Relaxed structures from a DFT study of the aqueous cleavage of the Si-O bond of Si(OSiH3)(OH)F-OSiH3 (a cluster model of SiO2) by HF2⁻; 3 further explicit waters

They can include metastable forms and fragments. Learned potentials proposed many of the starting structures.

The reactants' complex (3 F, 14 H, 6 O and 3 Si atoms, charge -1, singlet), relaxed in B3LYP-D4 in a continuum of water:
26
pbc="F F F"
O 2.41 0.731 -0.661
Si 0.983 1.206 -1.225
F 1.301 2.481 -2.162
O 0.283 0.096 -2.163
Si -1.072 -0.493 -2.9
O -0.02 1.692 -0.063
Si -1.282 2.545 0.564
F -1.531 -1.609 0.081
F -1.608 -0.392 2.01
O 2.401 -1.117 1.167
O 0.779 0.056 3.058
O 0.774 -2.883 -0.149
H 2.443 0.011 0.052
H -1.066 -1.968 -2.815
H -2.289 0.075 -2.28
H -1.022 -0.088 -4.327
H -1.265 3.91 -0.019
H -2.563 1.888 0.222
H -1.112 2.635 2.029
H 0.925 1.014 3.04
H 1.835 -1.813 0.749
H 1.84 -0.722 1.88
H -1.57 -0.993 1.038
H -0.126 -0.071 2.677
H -0.112 -2.445 -0.076
H 0.664 -3.747 0.275

The products' complex (3 F, 14 H, 6 O and 3 Si atoms, charge -1, singlet), relaxed in B3LYP-D4 in a continuum of water:
26
pbc="F F F"
O -1.317 -0.686 -0.869
Si -1.805 0.723 -0.131
F -1.712 0.007 1.427
O -0.705 1.895 0.285
Si 0.271 2.146 1.588
O 0.159 -2.401 0.687
Si -0.047 -2.591 2.318
F -1.993 1.447 -1.681
F -3.398 1.015 0.139
O 2.326 -1.232 -0.323
O 0.926 -0.332 -2.463
O 0.325 2.398 -2.815
H -0.94 -1.355 -0.251
H -0.515 2.397 2.821
H 1.18 0.997 1.811
H 1.083 3.35 1.289
H 0.391 -1.395 3.077
H -1.484 -2.858 2.548
H 0.741 -3.756 2.802
H 1.923 -0.853 -1.149
H 3.014 -1.842 -0.63
H 0.148 2.638 -3.737
H 0.889 0.631 -2.655
H 0.074 -0.5 -1.998
H 1.019 -2.019 0.346
H -0.553 2.175 -2.439

An intermediate (3 F, 14 H, 6 O and 3 Si atoms, charge -1, singlet), relaxed in B3LYP-D4 in a continuum of water:
26
pbc="F F F"
O 1.022 1.072 -1.798
Si 1.279 0.259 -0.351
F 2.469 1.411 0.112
O 2.393 -0.963 -0.211
Si 2.38 -2.594 -0.432
O 0.34 0.647 0.987
Si 0.73 1.429 2.394
F -3.801 -0.639 0.586
F 0.06 -0.861 -0.856
O -1.627 1.532 -2.391
O -1.644 -2.451 0.64
O -2.289 1.177 0.202
H 1.57 1.864 -1.899
H 1.414 -3.257 0.478
H 3.745 -3.084 -0.121
H 2.052 -2.95 -1.835
H 0.939 2.88 2.175
H 1.938 0.835 3.014
H -0.428 1.245 3.302
H -0.656 1.397 -2.266
H -3.154 0.154 0.407
H -1.717 2.446 -2.7
H -1.013 -1.894 0.143
H -2.459 -1.916 0.662
H -2.149 1.34 -0.771
H -1.396 0.922 0.532
